Relaxed structures from a DFT study of N on O's site in amorphous Ga-Zn oxide (Ga:Zn = 1:5)

They can include metastable forms and reference structures, such as a clean host or a free molecule. Learned potentials proposed many of the starting structures, and made any amorphous part.

A periodic cell (Ga12NO77Zn60, charge +1), relaxed in r2SCAN:
150
Lattice="12.428 0 0 0 12.428 0 0 0 12.428" pbc="T T T"
O 5.866 7.685 0.122
Zn 2.932 1.7 0.155
Zn 4.775 9.327 0.159
O 3.113 3.676 0.423
Zn 5.911 5.687 0.548
O 9.808 3.479 0.644
O 6.241 3.63 0.639
O 0.01 8.294 0.597
O 0.659 11.749 0.642
Zn 6.546 12.162 0.606
Zn 2.682 11.494 0.686
O 8.568 11.62 0.828
Zn 7.593 7.839 0.977
Zn 8.029 2.787 1.119
Zn 9.466 5.378 1.221
Zn 0.013 10.093 1.263
O 12.378 5.012 1.376
Ga 9.282 10.066 1.449
Zn 1.802 4.63 1.475
O 7.74 6.002 1.628
O 2.198 6.97 1.681
O 3.791 10.112 1.657
O 2.622 0.743 1.847
Zn 4.667 3.627 1.889
Zn 11.236 3.509 2.002
Zn 0.229 6.941 2.069
Zn 0.709 0.531 2.208
O 5.141 5.455 2.446
O 8.039 9.12 2.41
Zn 2.661 8.752 2.525
N 10.725 10.634 2.524
O 6.36 12.328 2.52
Zn 8.391 0.168 2.555
O 8.124 2.065 2.907
O 12.212 2.135 2.873
Zn 5.033 10.961 2.916
Zn 3.445 6.113 3.037
O 1.1 9.798 3.033
O 10.053 4.588 3.234
O 10.125 11.912 3.16
O 2.385 4.444 3.328
Zn 6.889 5.571 3.433
Zn 3.44 1.108 3.572
O 4.712 2.627 3.551
Zn 6.343 1.596 3.74
O 11.817 7.03 3.728
Ga 11.998 10.434 3.916
Zn 0.964 3.216 4.046
O 3.486 7.778 3.987
Zn 11.19 0.908 4.128
Ga 7.607 9.022 4.146
O 0.361 12.13 4.072
Zn 8.924 3.258 4.268
O 5.968 9.872 4.326
Zn 2.154 11.163 4.389
O 3.952 11.841 4.366
Ga 11.048 5.531 4.454
O 6.97 7.274 4.46
Zn 3.526 3.631 4.806
Zn 5.199 8.082 4.823
O 2.253 2.012 4.91
O 7.497 4.387 4.898
O 10.051 1.901 5.31
O 12.272 4.325 5.254
O 6.787 0.702 5.362
Zn 11.805 7.932 5.467
O 11.363 9.818 5.499
Zn 5.819 11.504 5.453
Zn 2.545 8.038 5.677
O 8.641 9.03 5.663
O 2.032 9.897 5.809
O 10.322 6.528 5.899
Zn 8.401 6.98 5.902
Zn 8.457 0.99 6.241
O 2.966 4.535 6.394
O 0.962 7.236 6.381
Ga 9.801 10.21 6.442
Zn 11.372 2.942 6.475
Zn 1.175 5.241 6.486
O 4.319 7.809 6.547
Zn 1.959 1.437 6.688
Zn 7.105 4.295 6.772
O 8.851 11.667 7.09
O 5.843 10.768 7.242
O 7.222 6.36 7.274
O 10.052 4.018 7.379
Zn 5.137 6.33 7.399
O 1.154 12.229 7.425
Ga 1.876 10.571 7.451
O 7.742 2.462 7.631
O 0.501 2.52 7.674
Zn 10.639 5.782 7.763
Zn 4.907 9.178 7.827
Zn 3.713 3.617 7.933
O 5.436 4.506 7.913
O 3.559 1.484 7.994
Zn 4.523 12.148 8.021
O 10.594 9.951 8.128
O 0.157 5.609 8.281
Zn 0.692 7.429 8.355
O 3.474 10.508 8.419
Zn 12.268 0.806 8.455
O 10.384 1.327 8.478
Zn 7.328 11.035 8.52
Ga 9.346 2.841 8.553
O 1.168 9.288 8.739
Zn 6.456 1.749 8.817
Zn 9.919 11.933 8.876
O 9.429 6.691 8.958
Ga 7.374 7.194 8.962
O 5.444 7.663 8.99
Zn 0.592 3.881 9.181
O 5.949 0.001 9.334
Zn 9.743 8.555 9.25
O 7.842 9.006 9.318
Ga 12.01 10.024 9.395
O 2.593 3.742 9.598
Zn 2.638 1.661 9.651
O 11.944 11.769 9.824
Zn 5.942 4.707 9.87
O 5.64 2.849 10.119
Zn 2.817 9.84 10.147
O 8.572 11.476 10.146
O 9.104 3.5 10.254
O 11.428 8.545 10.257
O 7.255 5.987 10.385
Zn 9.137 5.491 10.53
O 11.924 3.728 10.751
Zn 4.912 7.331 10.802
Zn 4.916 11.952 10.901
Zn 7.781 9.923 11.119
O 1.647 1.429 11.163
Ga 2.966 4.656 11.188
O 4.616 5.447 11.213
O 3.331 8.44 11.345
O 3.166 11.309 11.276
Ga 10.452 2.867 11.388
O 1.551 5.83 11.399
Zn 0.077 0.332 11.478
Zn 9.05 0.217 11.63
O 10.732 1.112 11.713
Ga 5.983 2.301 11.794
Zn 12.152 5.292 11.829
O 6.101 10.618 11.879
O 10.319 6.095 12.01
Zn 10.794 7.987 11.98
O 7.541 1.378 12.202
Zn 1.882 7.543 12.241
O 4.777 1.003 12.263
O 9.072 8.92 12.392

A periodic cell (Ga12NO77Zn60, charge +1), relaxed in HSE06:
150
Lattice="12.428 0 0 0 12.428 0 0 0 12.428" pbc="T T T"
O 5.869 7.69 0.127
Zn 2.925 1.704 0.154
Zn 4.772 9.33 0.16
O 3.112 3.679 0.419
O 9.81 3.478 0.637
O 6.241 3.63 0.644
Zn 5.917 5.694 0.56
O 0.01 8.296 0.599
O 0.652 11.737 0.64
Zn 6.547 12.169 0.61
Zn 2.676 11.486 0.689
O 8.564 11.616 0.829
Zn 7.595 7.841 0.987
Zn 8.03 2.786 1.116
Zn 9.472 5.377 1.219
Zn 12.423 10.093 1.281
O 12.38 5.008 1.377
Zn 1.811 4.652 1.47
Ga 9.277 10.07 1.458
O 7.748 6.004 1.63
O 2.196 6.966 1.686
O 3.786 10.103 1.662
O 2.617 0.739 1.84
Zn 4.672 3.629 1.897
Zn 11.237 3.508 1.998
Zn 0.222 6.939 2.061
Zn 0.709 0.522 2.206
O 5.141 5.454 2.45
O 8.054 9.114 2.423
Zn 2.651 8.751 2.534
N 10.707 10.656 2.537
O 6.356 12.318 2.521
Zn 8.383 0.167 2.553
O 8.124 2.064 2.9
O 12.214 2.134 2.865
Zn 5.023 10.958 2.926
Zn 3.448 6.119 3.038
O 1.084 9.787 3.044
O 10.142 11.925 3.115
O 10.057 4.583 3.232
O 2.392 4.444 3.321
Zn 6.892 5.576 3.436
O 4.715 2.614 3.549
Zn 3.437 1.105 3.567
Zn 6.348 1.586 3.742
O 11.803 7.021 3.716
Ga 11.989 10.438 3.915
Zn 0.967 3.216 4.035
O 3.489 7.78 3.987
Zn 11.188 0.911 4.11
Ga 7.608 9.014 4.149
O 0.357 12.124 4.072
Zn 8.921 3.256 4.261
O 5.98 9.871 4.326
Ga 11.046 5.527 4.449
Zn 2.143 11.162 4.41
O 3.942 11.838 4.365
O 6.968 7.276 4.465
Zn 3.518 3.615 4.798
Zn 5.198 8.094 4.823
O 2.246 2.006 4.904
O 7.493 4.382 4.899
O 12.269 4.323 5.243
O 10.057 1.898 5.305
O 6.811 0.69 5.355
Zn 11.803 7.923 5.448
O 11.349 9.809 5.485
Zn 5.839 11.499 5.455
Zn 2.555 8.047 5.679
O 8.64 9.029 5.661
O 2.03 9.898 5.827
O 10.321 6.521 5.889
Zn 8.399 6.987 5.908
Zn 8.472 0.983 6.251
O 2.96 4.521 6.388
O 0.967 7.234 6.364
Ga 9.801 10.198 6.444
Zn 11.367 2.947 6.472
Zn 1.172 5.238 6.472
O 4.327 7.811 6.547
Zn 1.961 1.45 6.695
Zn 7.106 4.288 6.774
O 8.854 11.65 7.09
O 5.832 10.773 7.245
O 7.232 6.364 7.286
O 10.054 4.014 7.386
Zn 5.162 6.347 7.411
O 1.158 12.228 7.417
Ga 1.87 10.573 7.463
O 7.744 2.457 7.641
O 0.498 2.52 7.679
Zn 10.637 5.779 7.753
Zn 4.899 9.18 7.828
Zn 3.714 3.629 7.931
O 5.438 4.512 7.912
O 3.559 1.489 7.993
Zn 4.514 12.142 8.032
O 10.599 9.937 8.118
O 0.162 5.618 8.271
Zn 0.714 7.432 8.324
Zn 12.26 0.801 8.433
O 10.375 1.317 8.447
O 3.463 10.502 8.426
Ga 9.35 2.833 8.549
Zn 7.325 11.036 8.517
O 1.156 9.292 8.742
Zn 6.455 1.754 8.832
Zn 9.918 11.927 8.874
O 9.437 6.694 8.954
Ga 7.379 7.198 8.971
O 5.45 7.668 8.997
Zn 0.59 3.894 9.178
O 5.942 0.003 9.331
Zn 9.741 8.555 9.252
O 7.842 9.005 9.327
Ga 11.999 10.025 9.392
Zn 2.635 1.688 9.649
O 2.596 3.754 9.602
O 11.941 11.768 9.808
Zn 5.938 4.714 9.87
O 5.659 2.856 10.133
O 8.572 11.482 10.145
O 9.122 3.497 10.244
Zn 2.815 9.844 10.158
O 11.405 8.579 10.278
O 7.262 5.988 10.381
Zn 9.143 5.491 10.52
O 11.926 3.727 10.751
Zn 4.91 7.33 10.809
Zn 4.926 11.954 10.916
Zn 7.788 9.933 11.126
O 1.65 1.416 11.158
Ga 2.969 4.658 11.193
O 4.614 5.448 11.211
O 3.328 8.437 11.346
O 3.176 11.304 11.285
Ga 10.456 2.868 11.385
O 1.555 5.822 11.412
Zn 0.076 0.323 11.474
Zn 9.048 0.218 11.638
O 10.729 1.116 11.696
Ga 5.983 2.306 11.805
Zn 12.15 5.282 11.834
O 6.102 10.62 11.888
O 10.319 6.097 12.01
Zn 10.79 7.989 11.988
O 7.536 1.379 12.206
Zn 1.881 7.537 12.244
O 4.776 1.014 12.26
O 9.072 8.926 12.408

A periodic cell (Ga12O78Zn60), relaxed in r2SCAN:
150
Lattice="12.428 0 0 0 12.428 0 0 0 12.428" pbc="T T T"
Zn 4.739 9.457 0.023
O 5.811 7.75 0.105
Zn 3.069 1.709 0.182
O 3.198 3.678 0.44
O 0.105 8.101 0.379
O 9.786 3.529 0.644
Zn 5.931 5.724 0.559
O 6.366 3.605 0.691
Zn 2.696 11.505 0.727
O 0.681 11.642 0.653
Zn 6.877 12.107 0.767
Zn 7.532 7.955 0.948
Zn 9.388 5.414 1.088
Zn 0.231 9.859 1.126
Zn 8.128 2.656 1.253
O 8.899 11.788 1.274
Zn 1.823 4.631 1.428
O 12.38 4.958 1.352
Ga 9.353 10.044 1.47
O 7.725 6.102 1.6
O 2.219 6.926 1.66
O 3.793 10.072 1.652
O 2.552 0.772 1.823
Zn 4.743 3.621 1.862
Zn 11.196 3.515 2.024
Zn 0.216 6.902 1.993
Zn 0.619 0.537 2.163
O 10.997 9.891 2.182
O 5.157 5.455 2.437
O 8.029 9.201 2.413
Zn 2.679 8.708 2.505
O 6.409 12.276 2.623
O 12.076 2.087 2.926
Zn 5.012 10.943 2.864
O 8.173 1.978 3.039
Zn 3.439 6.073 3.026
O 1.126 9.78 3.03
O 10.016 4.595 3.248
Zn 8.4 12.4 3.158
O 2.333 4.429 3.312
Zn 6.906 5.623 3.426
Zn 3.372 1.113 3.549
O 4.672 2.617 3.516
Zn 6.318 1.637 3.734
O 11.87 6.972 3.682
Ga 11.827 10.422 3.724
O 0.206 12.088 3.929
Zn 0.892 3.195 4.007
O 3.495 7.736 3.976
Ga 7.572 9.09 4.143
Zn 11.078 0.839 4.317
Zn 8.917 3.298 4.313
O 5.905 9.876 4.309
Zn 2.057 11.082 4.307
O 3.86 11.832 4.279
Ga 11.043 5.53 4.434
O 9.746 11.722 4.409
O 6.977 7.32 4.454
Zn 3.478 3.626 4.767
Zn 5.185 8.091 4.838
O 2.201 2.019 4.887
O 7.434 4.391 4.883
O 12.271 4.34 5.259
O 6.667 0.749 5.392
O 10.024 2.022 5.431
Zn 11.809 7.945 5.381
O 11.374 9.778 5.359
Zn 5.632 11.572 5.359
Zn 2.52 8.052 5.626
O 8.6 9.155 5.66
O 2.162 9.928 5.827
O 10.314 6.556 5.861
Zn 8.422 7.104 5.896
Ga 9.769 10.568 6.031
Zn 8.381 1.057 6.207
O 0.95 7.242 6.325
O 2.964 4.518 6.379
Zn 11.386 3.014 6.516
Zn 1.186 5.268 6.455
O 4.27 7.782 6.549
Zn 1.929 1.468 6.677
Zn 7.098 4.339 6.763
O 5.604 10.764 7.109
O 8.638 11.73 7.108
O 7.221 6.418 7.234
O 1.055 12.259 7.263
Zn 5.149 6.359 7.416
Ga 1.82 10.63 7.427
O 10.096 4.088 7.469
O 7.761 2.516 7.632
O 0.5 2.542 7.711
Zn 10.654 5.873 7.74
Zn 4.711 9.194 7.817
Zn 3.745 3.624 7.906
O 5.453 4.538 7.935
O 3.56 1.493 7.976
O 10.617 10.273 7.957
Zn 4.512 12.178 8.043
Zn 7.212 10.842 8.174
O 0.177 5.674 8.276
Zn 0.681 7.505 8.284
Zn 12.242 0.807 8.458
O 3.379 10.605 8.482
O 10.358 1.318 8.571
Ga 9.365 2.865 8.572
O 1.103 9.338 8.684
Zn 6.567 1.657 8.826
Zn 9.682 11.963 8.809
O 9.424 6.865 8.872
Ga 7.388 7.293 8.9
Zn 9.749 8.769 8.92
O 5.457 7.737 8.969
Zn 0.63 3.943 9.17
O 7.82 9.169 9.163
Ga 11.953 10.185 9.315
O 6.077 12.312 9.276
Zn 2.662 1.677 9.639
O 2.651 3.734 9.588
O 12.326 11.847 9.847
Zn 6.047 4.694 9.866
O 5.872 2.823 10.141
O 11.286 8.725 10.145
Zn 2.775 9.875 10.166
O 9.139 3.556 10.268
O 7.299 6.071 10.314
Zn 9.181 5.574 10.43
O 9.052 11.425 10.488
O 11.954 3.757 10.722
Zn 4.945 7.328 10.78
Zn 7.909 9.992 11.036
Zn 5.153 11.967 10.979
O 1.819 1.343 11.203
Ga 3.06 4.614 11.19
O 4.711 5.42 11.212
O 3.304 8.366 11.212
Ga 10.489 2.916 11.4
O 1.616 5.715 11.434
Zn 0.192 0.343 11.525
O 3.509 11.077 11.461
Ga 6.157 2.28 11.836
Zn 12.17 5.311 11.822
Zn 9.35 0.193 11.924
O 10.938 1.236 11.909
O 10.338 6.133 11.929
Zn 10.771 8.052 11.854
O 6.329 10.663 11.986
O 4.877 1.04 12.242
Zn 1.945 7.467 12.184
O 7.686 1.306 12.277
O 9.056 8.949 12.391

A periodic cell (Ga12NO77Zn60, net moment 1 μB), relaxed in r2SCAN:
150
Lattice="12.428 0 0 0 12.428 0 0 0 12.428" pbc="T T T"
Zn 2.93 1.642 0.071
Zn 4.789 9.359 0.138
O 5.811 7.666 0.179
O 3.194 3.588 0.363
O 0.187 8.111 0.409
O 9.811 3.474 0.625
Zn 5.87 5.648 0.577
O 0.644 11.584 0.588
O 6.246 3.603 0.692
Zn 2.689 11.454 0.683
Zn 6.553 12.187 0.752
Zn 7.539 7.802 1.008
O 8.683 11.747 1.077
Zn 8.045 2.778 1.184
O 0.026 4.934 1.333
Zn 9.474 5.394 1.256
Zn 0.212 9.833 1.341
Zn 1.911 4.654 1.354
Ga 9.197 10.034 1.366
O 7.72 5.971 1.627
O 2.314 6.888 1.652
O 3.837 10.114 1.659
O 2.548 0.743 1.763
Zn 4.674 3.542 1.943
Zn 0.309 6.84 1.936
Zn 11.219 3.57 1.995
Zn 0.642 0.511 2.062
N 10.886 10.08 2.118
O 8.004 9.134 2.421
O 5.146 5.378 2.475
Zn 2.788 8.69 2.484
O 6.328 12.316 2.66
O 12.219 2.166 2.773
Zn 8.343 0.147 2.872
O 8.108 2.126 2.987
Zn 3.475 6.077 3.088
O 1.15 9.511 3.123
Zn 4.927 10.995 3.079
O 2.455 4.387 3.231
O 10.052 4.664 3.213
Zn 6.883 5.535 3.423
Zn 3.318 1.056 3.54
O 11.737 7.099 3.484
O 4.701 2.518 3.612
Ga 11.119 10.915 3.78
O 0.131 12.111 3.815
Zn 6.371 1.601 3.89
Zn 0.948 3.307 3.943
O 3.584 7.754 4.002
Zn 11.227 1.181 4.146
O 9.745 12.127 4.13
Ga 7.655 9.001 4.163
Zn 8.923 3.354 4.328
Zn 1.832 11.027 4.271
O 3.613 11.759 4.28
Ga 11.042 5.702 4.423
O 6.979 7.263 4.417
O 6.019 9.891 4.399
Zn 0.142 8.46 4.585
O 2.156 2.043 4.843
Zn 3.508 3.592 4.782
Zn 5.266 8.07 4.849
O 7.451 4.433 4.943
O 12.299 4.448 5.142
O 11.324 9.852 5.225
O 7.126 0.632 5.402
O 10.142 2.128 5.386
Zn 6.337 11.388 5.553
Zn 2.692 8.141 5.716
O 8.586 9.008 5.734
O 10.198 6.472 5.846
Zn 8.354 6.891 5.851
O 1.899 9.899 5.859
Zn 8.986 0.561 5.969
O 0.985 7.311 5.983
O 2.96 4.57 6.32
Zn 1.2 5.373 6.365
Zn 11.439 3.177 6.479
Ga 10.005 9.886 6.496
Zn 1.983 1.513 6.64
O 4.4 7.909 6.594
Zn 7.049 4.345 6.825
O 7.215 6.389 7.307
O 5.982 10.817 7.325
O 9.231 11.419 7.261
O 1.16 12.333 7.384
O 10.147 4.126 7.507
Zn 5.144 6.414 7.481
Ga 1.905 10.687 7.458
O 0.545 2.645 7.652
Zn 10.61 5.942 7.694
Zn 0.301 7.795 7.732
O 7.637 2.711 7.767
O 3.582 1.534 7.939
Zn 3.668 3.687 7.893
O 11.071 9.157 7.894
Zn 4.983 9.26 7.89
O 5.359 4.597 7.976
Zn 4.596 12.221 8.026
O 0.173 5.839 8.101
Zn 12.229 0.949 8.333
O 10.325 1.421 8.386
O 3.526 10.596 8.379
Ga 9.297 2.939 8.539
Zn 7.449 11.035 8.592
O 1.213 9.396 8.775
Zn 6.463 1.803 8.877
O 9.458 6.731 9.05
Ga 7.436 7.219 8.978
O 5.513 7.746 9.034
Zn 0.556 4.12 9.082
Zn 9.924 12.135 9.068
O 7.902 9.056 9.29
Ga 12.021 10.066 9.349
O 5.992 0.046 9.374
Zn 9.787 8.578 9.38
O 2.554 3.764 9.548
Zn 2.564 1.706 9.556
O 11.876 11.85 9.623
Zn 5.976 4.698 9.891
Zn 2.811 9.837 10.105
O 5.579 2.861 10.195
O 8.592 11.516 10.248
O 9.085 3.502 10.296
O 7.266 6.009 10.398
Zn 9.146 5.481 10.574
O 11.091 9.22 10.617
O 11.901 3.79 10.659
Zn 4.964 7.324 10.819
Zn 4.982 11.952 10.939
O 1.64 1.325 11.086
Zn 7.771 9.902 11.113
Ga 3.031 4.588 11.151
O 4.644 5.445 11.225
O 3.388 8.441 11.293
O 3.254 11.243 11.292
Zn 0.076 0.219 11.422
Ga 10.478 2.879 11.363
O 1.615 5.715 11.473
O 10.764 1.104 11.65
Zn 9.056 0.238 11.782
Ga 5.977 2.287 11.849
Zn 12.168 5.287 11.822
O 10.341 6.127 12.047
O 6.18 10.654 11.963
Zn 10.803 8.019 12.058
Zn 1.997 7.478 12.173
O 4.806 0.958 12.33
O 7.532 1.362 12.28
O 8.921 8.853 12.373

A periodic cell (Ga12NO77Zn60, net moment 1 μB), relaxed in HSE06:
150
Lattice="12.428 0 0 0 12.428 0 0 0 12.428" pbc="T T T"
Zn 2.928 1.652 0.069
Zn 4.783 9.37 0.133
O 5.813 7.676 0.178
O 3.187 3.596 0.357
O 0.18 8.116 0.415
O 9.812 3.474 0.621
Zn 5.875 5.656 0.581
O 0.643 11.582 0.589
O 6.247 3.603 0.7
Zn 2.69 11.457 0.685
Zn 6.561 12.193 0.755
Zn 7.538 7.81 1.01
O 8.688 11.749 1.081
Zn 8.047 2.774 1.183
O 0.027 4.934 1.334
Zn 9.475 5.395 1.254
Zn 0.215 9.834 1.348
Zn 1.916 4.672 1.353
Ga 9.191 10.04 1.371
O 7.725 5.979 1.625
O 2.309 6.887 1.652
O 3.833 10.107 1.662
O 2.546 0.748 1.757
Zn 0.303 6.84 1.935
Zn 4.679 3.546 1.951
Zn 11.22 3.569 1.989
Zn 0.646 0.509 2.061
N 10.88 10.089 2.124
O 8.02 9.129 2.429
O 5.147 5.381 2.473
Zn 2.785 8.688 2.493
O 6.33 12.31 2.661
O 12.217 2.168 2.77
Zn 8.344 0.149 2.875
O 8.108 2.124 2.986
Zn 3.479 6.083 3.079
O 1.146 9.502 3.13
Zn 4.925 10.993 3.081
O 2.46 4.391 3.228
O 10.055 4.66 3.209
Zn 6.883 5.544 3.424
Zn 3.313 1.057 3.537
O 11.735 7.086 3.488
O 4.702 2.512 3.612
Ga 11.128 10.919 3.787
O 0.133 12.109 3.811
Zn 6.372 1.59 3.887
Zn 0.953 3.309 3.937
O 3.591 7.753 4.001
Zn 11.219 1.18 4.128
O 9.755 12.126 4.125
Ga 7.657 8.994 4.162
Zn 8.919 3.355 4.324
Zn 1.828 11.018 4.282
O 3.606 11.759 4.27
Ga 11.039 5.693 4.421
O 6.977 7.268 4.421
O 6.034 9.893 4.396
Zn 0.129 8.449 4.587
O 2.15 2.041 4.843
Zn 3.498 3.582 4.777
Zn 5.267 8.086 4.85
O 7.445 4.43 4.942
O 12.298 4.447 5.137
O 11.321 9.852 5.222
O 7.135 0.622 5.395
O 10.15 2.128 5.38
Zn 6.349 11.379 5.567
Zn 2.699 8.147 5.709
O 8.598 9.008 5.721
O 10.185 6.446 5.839
Zn 8.348 6.901 5.858
O 1.91 9.901 5.871
Zn 8.994 0.563 5.964
O 0.996 7.318 5.985
O 2.953 4.564 6.316
Zn 1.196 5.378 6.357
Zn 11.443 3.177 6.476
Ga 10.007 9.885 6.491
Zn 1.98 1.513 6.644
O 4.405 7.911 6.592
Zn 7.045 4.344 6.825
O 7.215 6.394 7.316
O 5.975 10.815 7.331
O 9.23 11.409 7.256
O 1.155 12.325 7.377
O 10.177 4.112 7.534
Zn 5.157 6.428 7.494
Ga 1.901 10.686 7.464
O 0.545 2.634 7.662
Zn 10.607 5.935 7.688
Zn 0.331 7.793 7.741
O 7.64 2.72 7.779
O 3.579 1.537 7.934
Zn 3.664 3.699 7.89
O 11.069 9.158 7.886
Zn 4.973 9.259 7.889
O 5.356 4.602 7.974
Zn 4.587 12.216 8.036
O 0.174 5.845 8.1
Zn 12.214 0.934 8.316
O 10.313 1.406 8.369
O 3.517 10.593 8.384
Ga 9.302 2.929 8.539
Zn 7.447 11.031 8.592
O 1.206 9.4 8.777
Zn 6.458 1.816 8.889
O 9.451 6.724 9.041
Ga 7.433 7.218 8.987
O 5.513 7.75 9.042
Zn 0.545 4.123 9.081
Zn 9.925 12.123 9.062
O 7.901 9.052 9.297
Ga 12.011 10.055 9.343
O 5.986 0.052 9.366
Zn 9.785 8.567 9.356
Zn 2.552 1.736 9.548
O 2.555 3.778 9.55
O 11.87 11.833 9.617
Zn 5.965 4.706 9.889
Zn 2.812 9.842 10.113
O 5.593 2.868 10.211
O 8.589 11.522 10.245
O 9.099 3.496 10.29
O 7.267 6.007 10.396
Zn 9.146 5.477 10.565
O 11.09 9.193 10.597
O 11.904 3.784 10.667
Zn 4.954 7.324 10.826
Zn 4.998 11.96 10.952
O 1.649 1.31 11.079
Zn 7.78 9.908 11.115
Ga 3.028 4.595 11.153
O 4.638 5.448 11.224
O 3.378 8.439 11.294
O 3.274 11.233 11.303
Zn 0.077 0.217 11.419
Ga 10.479 2.878 11.363
O 1.612 5.715 11.472
O 10.762 1.106 11.64
Zn 9.055 0.239 11.786
Zn 12.165 5.28 11.827
Ga 5.978 2.294 11.86
O 10.339 6.128 12.044
O 6.187 10.658 11.97
Zn 10.8 8.021 12.057
Zn 1.986 7.475 12.172
O 4.808 0.971 12.329
O 7.53 1.364 12.282
O 8.926 8.865 12.381

A periodic cell (Ga12NO77Zn60, charge -1), relaxed in r2SCAN:
150
Lattice="12.428 0 0 0 12.428 0 0 0 12.428" pbc="T T T"
Zn 2.91 1.643 0.067
Zn 4.807 9.349 0.148
O 5.814 7.653 0.174
O 3.184 3.597 0.364
O 0.222 8.108 0.391
O 9.812 3.485 0.628
Zn 5.88 5.656 0.587
O 0.645 11.57 0.578
O 6.251 3.611 0.691
Zn 2.668 11.436 0.69
Zn 6.581 12.155 0.746
Zn 7.541 7.835 1.018
O 8.649 11.737 1.042
Zn 8.051 2.769 1.177
O 0.024 4.933 1.312
Zn 9.483 5.405 1.261
Zn 1.909 4.672 1.365
Zn 0.111 9.845 1.381
Ga 9.249 10.038 1.408
O 7.732 5.997 1.634
O 2.338 6.86 1.631
O 3.842 10.109 1.651
O 2.527 0.749 1.757
Zn 4.674 3.541 1.939
Zn 0.302 6.866 1.912
Zn 11.231 3.566 1.994
Zn 0.617 0.479 2.058
N 10.832 9.798 2.218
O 7.828 9.269 2.352
O 5.156 5.371 2.485
Zn 2.788 8.674 2.468
O 6.32 12.318 2.654
Zn 8.357 0.125 2.837
O 12.207 2.152 2.784
O 8.112 2.108 2.978
Zn 3.478 6.067 3.092
O 1.181 9.494 3.129
Zn 4.929 10.987 3.081
O 2.448 4.379 3.24
O 10.057 4.647 3.224
Zn 6.9 5.54 3.427
Zn 3.309 1.052 3.524
O 11.872 6.987 3.542
O 4.697 2.513 3.603
Ga 11.076 10.828 3.698
O 0.103 12.073 3.792
Zn 6.369 1.583 3.872
Zn 0.941 3.283 3.946
O 3.607 7.747 3.991
Ga 7.659 9.037 4.11
O 9.72 12.086 4.127
Zn 11.226 1.113 4.151
Zn 8.929 3.328 4.325
Zn 1.808 11.023 4.265
O 3.601 11.758 4.262
Ga 11.059 5.656 4.447
O 7.008 7.284 4.396
O 6.007 9.896 4.427
Zn 0.102 8.472 4.56
Zn 3.506 3.584 4.781
Zn 5.285 8.068 4.848
O 2.16 2.033 4.852
O 7.45 4.411 4.93
O 12.305 4.404 5.177
O 11.398 9.919 5.269
O 7.095 0.647 5.423
O 10.146 2.094 5.382
Zn 6.323 11.395 5.562
Zn 2.692 8.159 5.684
O 8.626 9.038 5.669
O 10.206 6.469 5.844
Zn 8.376 6.951 5.841
Zn 8.973 0.52 5.92
O 1.957 9.928 5.871
O 0.997 7.332 5.993
O 2.962 4.57 6.318
Zn 1.202 5.39 6.356
Zn 11.434 3.135 6.495
Ga 10.038 9.907 6.477
Zn 1.982 1.51 6.648
O 4.401 7.911 6.585
Zn 7.069 4.36 6.815
O 7.223 6.411 7.283
O 5.988 10.817 7.339
O 9.236 11.424 7.257
O 1.175 12.342 7.428
O 10.134 4.119 7.486
Zn 5.146 6.42 7.47
Ga 1.912 10.691 7.473
O 0.551 2.639 7.674
Zn 10.612 5.932 7.692
Zn 0.288 7.809 7.722
O 7.634 2.732 7.784
O 3.592 1.541 7.94
Zn 3.678 3.693 7.89
O 11.064 9.154 7.905
Zn 4.975 9.261 7.885
O 5.37 4.607 7.968
Zn 4.599 12.223 8.036
O 0.17 5.843 8.098
Zn 12.243 0.955 8.384
O 10.343 1.444 8.438
O 3.536 10.598 8.395
Ga 9.296 2.951 8.552
Zn 7.448 11.03 8.608
O 1.214 9.407 8.784
Zn 6.461 1.807 8.878
O 9.454 6.724 9.039
Ga 7.439 7.224 8.966
O 5.515 7.744 9.026
Zn 0.567 4.135 9.086
Zn 9.922 12.137 9.052
O 7.908 9.056 9.292
O 5.989 0.056 9.384
Zn 9.791 8.564 9.401
Ga 12.017 10.058 9.365
O 2.564 3.77 9.543
Zn 2.56 1.712 9.551
O 11.865 11.841 9.64
Zn 5.979 4.702 9.889
Zn 2.808 9.85 10.119
O 5.577 2.869 10.195
O 8.594 11.522 10.242
O 9.088 3.527 10.305
O 7.266 6.015 10.387
Zn 9.151 5.507 10.591
O 11.103 9.187 10.625
O 11.896 3.818 10.655
Zn 4.974 7.324 10.815
Zn 4.965 11.963 10.948
O 1.617 1.35 11.075
Zn 7.789 9.911 11.131
Ga 3.029 4.596 11.151
O 4.645 5.447 11.221
O 3.405 8.452 11.29
O 3.223 11.279 11.284
Zn 0.075 0.209 11.439
Ga 10.484 2.894 11.364
O 1.614 5.733 11.428
O 10.77 1.121 11.658
Zn 9.069 0.24 11.786
Ga 5.973 2.29 11.85
Zn 12.166 5.326 11.812
O 6.162 10.653 11.935
O 10.341 6.155 12.058
Zn 10.794 8.075 12.149
Zn 2.004 7.487 12.158
O 4.79 0.977 12.328
O 7.531 1.37 12.263
O 8.91 8.863 12.374
